Relaxed surfaces of La2NiO4 (P42/ncm)

Miller indices refer to the conventional cell with roughly a = 5.5 Å, c = 12.5 Å. A slab's termination, or an adsorbate's site, needn't be the most stable one. Unless it was free, the lattice is the bulk crystal's, which may come from another functional.

A (100) slab with H added as an adsorbate (HLa16Ni8O32, net moment 1 μB), relaxed in r2SCAN+U with the first 16 atoms held:
57
Lattice="5.5487 0 0 0 12.4344 0 0 0 26.7374" pbc="T T F"
O 4.72 0.035 6.868
O 3.602 6.252 6.869
Ni 2.967 0.053 7.918
Ni 5.356 6.27 7.918
La 0.058 1.722 8.05
O 2.533 2.09 7.983
O 0.241 8.308 7.986
La 2.86 4.419 8.068
La 2.716 7.94 8.051
La 5.463 10.636 8.069
O 5.297 4.089 8.229
O 3.026 10.307 8.229
O 1.434 6.135 9.177
O 1.34 12.353 9.178
O 4.096 0.245 9.477
O 4.227 6.462 9.478
Ni 0.031 0.044 10.722
La 2.705 1.706 10.747
O 0.272 2.206 10.725
O 2.971 4.063 10.686
La 5.495 4.53 10.683
Ni 2.741 6.293 10.705
O 2.506 8.437 10.734
O 5.329 10.283 10.682
La 2.83 10.748 10.689
La 0.056 7.936 10.768
O 1.288 6.121 12.002
O 1.498 12.329 12.015
O 4.268 0.158 12.208
O 4.064 6.403 12.182
O 5.233 4.05 13.343
La 2.814 4.572 13.329
Ni 2.807 0.032 13.496
La 0.036 1.766 13.513
O 2.565 2.23 13.537
Ni 5.515 6.177 13.498
La 2.698 7.939 13.54
O 0.221 8.405 13.513
O 3.038 10.29 13.497
La 5.497 10.753 13.462
O 1.464 5.884 14.721
O 1.297 12.309 14.707
O 4.093 0.189 15.104
O 4.225 6.288 15.08
O 2.476 8.464 15.889
O 0.301 2.247 15.962
O 5.323 10.372 16.112
La 2.829 10.726 16.1
La 2.626 1.774 16.153
La 0.066 8.012 16.17
La 0.019 4.623 16.255
Ni 0.172 12.425 16.277
Ni 2.714 6.456 16.413
O 2.982 4.129 16.852
O 1.905 0.03 17.323
O 0.908 6.293 17.411
H 2.795 4.541 17.708
